Relaxed structures from a DFT study of these cases:
- RuO4 adsorbed on a full inhibitor layer of trichloro(propyl)silane (bound by Si(nPr)Cl3 → SiC3H7Cl* + 2 Cl*; 1.3 per nm²) on bare Ru(0001)
- the reaction RuO4 → RuO3* + O* at a full inhibitor layer of trichloro(propyl)silane (bound by Si(nPr)Cl3 → SiC3H7Cl* + 2 Cl*; 1.3 per nm²) on bare Ru(0001)
- RuO4 adsorbed on a full inhibitor layer of trichloro(propyl)silane (bound by Si(nPr)Cl3 → SiC3H7Cl* + 2 Cl*; 1.3 per nm²), less one molecule per cell, on bare Ru(0001)
- the reaction RuO4 → RuO3* + O* at a full inhibitor layer of trichloro(propyl)silane (bound by Si(nPr)Cl3 → SiC3H7Cl* + 2 Cl*; 1.3 per nm²), less one molecule per cell, on bare Ru(0001)

They can include metastable forms and reference structures, such as a clean host or a free molecule. Learned potentials proposed many of the starting structures, and made any amorphous part.

A slab (C3Cl3H7O4Ru101Si), relaxed in r2SCAN+rVV10 with the first 50 atoms held:
119
Lattice="13.485 0 0 -6.7425 11.6784 0 0 0 25" pbc="T T F"
Ru 0 1.557 6
Ru 2.697 1.557 6
Ru 5.394 1.557 6
Ru 8.091 1.557 6
Ru 10.788 1.557 6
Ru -1.349 3.893 6
Ru 1.348 3.893 6
Ru 4.045 3.893 6
Ru 6.742 3.893 6
Ru 9.439 3.893 6
Ru -2.697 6.229 6
Ru 0 6.229 6
Ru 2.697 6.229 6
Ru 5.394 6.229 6
Ru 8.091 6.229 6
Ru -4.046 8.564 6
Ru -1.349 8.564 6
Ru 1.348 8.564 6
Ru 4.045 8.564 6
Ru 6.742 8.564 6
Ru -5.394 10.9 6
Ru -2.697 10.9 6
Ru 0 10.9 6
Ru 2.697 10.9 6
Ru 5.394 10.9 6
Ru 1.348 0.779 8.126
Ru 4.045 0.779 8.126
Ru 6.742 0.779 8.126
Ru 9.439 0.779 8.126
Ru 12.136 0.779 8.126
Ru 0 3.114 8.126
Ru 2.697 3.114 8.126
Ru 5.394 3.114 8.126
Ru 8.091 3.114 8.126
Ru 10.788 3.114 8.126
Ru -1.349 5.45 8.126
Ru 1.348 5.45 8.126
Ru 4.045 5.45 8.126
Ru 6.742 5.45 8.126
Ru 9.439 5.45 8.126
Ru -2.697 7.786 8.126
Ru 0 7.786 8.126
Ru 2.697 7.786 8.126
Ru 5.394 7.786 8.126
Ru 8.091 7.786 8.126
Ru -4.046 10.121 8.126
Ru -1.349 10.121 8.126
Ru 1.348 10.121 8.126
Ru 4.045 10.121 8.126
Ru 6.742 10.121 8.126
Ru 5.393 1.518 10.185
Ru 4.037 3.909 10.24
Ru 6.758 3.91 10.245
Ru 5.395 6.248 10.25
Ru -1.344 8.564 10.241
Ru 1.351 8.561 10.24
Ru -5.387 10.906 10.235
Ru -0.006 10.895 10.22
Ru 5.396 10.902 10.237
Ru 0.015 1.564 10.253
Ru 2.692 1.577 10.263
Ru 8.092 1.569 10.271
Ru 10.777 1.552 10.265
Ru -1.348 3.904 10.255
Ru 1.36 3.895 10.265
Ru 9.431 3.887 10.266
Ru -2.698 6.229 10.258
Ru 0 6.223 10.256
Ru 2.702 6.221 10.277
Ru 8.087 6.229 10.268
Ru -4.035 8.57 10.252
Ru 4.048 8.57 10.257
Ru 6.732 8.57 10.259
Ru -2.706 10.881 10.255
Ru 2.696 10.903 10.259
Ru 5.392 3.012 12.214
Ru 6.719 0.749 12.272
Ru 1.373 0.777 12.309
Ru 4.077 0.761 12.269
Ru 12.131 0.806 12.289
Ru -0.009 3.125 12.313
Ru 10.82 3.124 12.311
Ru -1.351 5.493 12.297
Ru 1.314 5.48 12.3
Ru 9.464 5.486 12.3
Ru -2.694 7.78 12.298
Ru -0.002 7.786 12.3
Ru 2.645 7.797 12.32
Ru 8.145 7.775 12.285
Ru -4.048 10.114 12.328
Ru -1.339 10.124 12.294
Ru 1.291 10.091 12.315
Ru 4.087 10.11 12.339
Ru 6.745 10.115 12.328
Ru 9.403 0.807 12.368
Ru 2.744 3.167 12.394
Ru 8.038 3.171 12.386
Ru 3.981 5.419 12.411
Ru 6.819 5.434 12.421
Ru 5.397 7.906 12.36
O 5.393 6.366 13.524
O 3.635 4.231 14.058
O 7.151 4.225 14.057
Cl -1.302 2.339 14.242
Si 2.665 10.344 14.201
Cl -5.398 10.932 14.243
Ru 5.394 3.52 14.483
H 2.483 7.587 14.455
Cl 9.227 0.743 14.899
H 4.044 7.761 15.262
C 2.971 7.864 15.432
O 5.399 2.19 15.509
C 2.628 9.311 15.771
H 2.743 5.827 16.117
H 1.616 9.392 16.184
C 2.482 6.836 16.44
H 3.318 9.719 16.515
H 1.397 6.89 16.557
H 2.935 7.015 17.418

A slab (C3Cl3H7O4Ru101Si, net moment 0.5 μB), relaxed in r2SCAN+rVV10 with the first 50 atoms held:
119
Lattice="13.485 0 0 -6.7425 11.6784 0 0 0 25" pbc="T T F"
Ru 0 1.557 6
Ru 2.697 1.557 6
Ru 5.394 1.557 6
Ru 8.091 1.557 6
Ru 10.788 1.557 6
Ru -1.349 3.893 6
Ru 1.348 3.893 6
Ru 4.045 3.893 6
Ru 6.742 3.893 6
Ru 9.439 3.893 6
Ru -2.697 6.229 6
Ru 0 6.229 6
Ru 2.697 6.229 6
Ru 5.394 6.229 6
Ru 8.091 6.229 6
Ru -4.046 8.564 6
Ru -1.349 8.564 6
Ru 1.348 8.564 6
Ru 4.045 8.564 6
Ru 6.742 8.564 6
Ru -5.394 10.9 6
Ru -2.697 10.9 6
Ru 0 10.9 6
Ru 2.697 10.9 6
Ru 5.394 10.9 6
Ru 1.348 0.779 8.126
Ru 4.045 0.779 8.126
Ru 6.742 0.779 8.126
Ru 9.439 0.779 8.126
Ru 12.136 0.779 8.126
Ru 0 3.114 8.126
Ru 2.697 3.114 8.126
Ru 5.394 3.114 8.126
Ru 8.091 3.114 8.126
Ru 10.788 3.114 8.126
Ru -1.349 5.45 8.126
Ru 1.348 5.45 8.126
Ru 4.045 5.45 8.126
Ru 6.742 5.45 8.126
Ru 9.439 5.45 8.126
Ru -2.697 7.786 8.126
Ru 0 7.786 8.126
Ru 2.697 7.786 8.126
Ru 5.394 7.786 8.126
Ru 8.091 7.786 8.126
Ru -4.046 10.121 8.126
Ru -1.349 10.121 8.126
Ru 1.348 10.121 8.126
Ru 4.045 10.121 8.126
Ru 6.742 10.121 8.126
Ru 5.393 1.517 10.192
Ru 4.034 3.909 10.238
Ru 6.761 3.91 10.242
Ru 5.395 6.248 10.25
Ru -1.344 8.564 10.242
Ru 1.35 8.561 10.24
Ru -5.388 10.905 10.235
Ru -0.006 10.895 10.22
Ru 5.396 10.901 10.237
Ru 0.015 1.563 10.253
Ru 2.691 1.575 10.261
Ru 8.094 1.568 10.269
Ru 10.778 1.552 10.265
Ru -1.348 3.905 10.255
Ru 1.36 3.894 10.264
Ru 9.431 3.886 10.265
Ru -2.697 6.229 10.258
Ru 0 6.224 10.257
Ru 2.702 6.219 10.276
Ru 8.087 6.228 10.267
Ru -4.035 8.57 10.252
Ru 4.049 8.57 10.257
Ru 6.731 8.57 10.259
Ru -2.706 10.881 10.255
Ru 2.697 10.902 10.259
Ru 5.392 3.012 12.204
Ru 1.373 0.776 12.309
Ru 4.077 0.762 12.269
Ru 6.719 0.75 12.272
Ru 12.131 0.805 12.29
Ru -0.01 3.124 12.313
Ru 10.82 3.123 12.31
Ru -1.351 5.492 12.297
Ru 1.315 5.478 12.3
Ru 9.464 5.485 12.299
Ru -2.694 7.779 12.298
Ru -0.002 7.786 12.301
Ru 2.645 7.795 12.319
Ru 8.145 7.774 12.285
Ru -4.048 10.113 12.328
Ru -1.339 10.122 12.296
Ru 1.291 10.091 12.314
Ru 4.088 10.108 12.34
Ru 6.745 10.113 12.329
Ru 9.404 0.806 12.368
Ru 2.745 3.165 12.39
Ru 8.037 3.168 12.382
Ru 3.981 5.415 12.411
Ru 6.82 5.43 12.421
Ru 5.397 7.903 12.36
O 5.393 6.362 13.526
O 3.623 4.216 14.054
O 7.163 4.209 14.053
Cl -1.302 2.339 14.242
Si 2.664 10.345 14.2
Cl -5.399 10.931 14.244
H 2.484 7.593 14.449
Ru 5.395 3.545 14.51
Cl 9.226 0.744 14.898
H 4.04 7.754 15.267
C 2.967 7.865 15.43
O 5.398 2.219 15.539
C 2.631 9.314 15.77
H 2.722 5.829 16.116
H 1.622 9.398 16.189
C 2.461 6.84 16.434
H 1.376 6.899 16.538
H 3.326 9.72 16.511
H 2.904 7.02 17.416
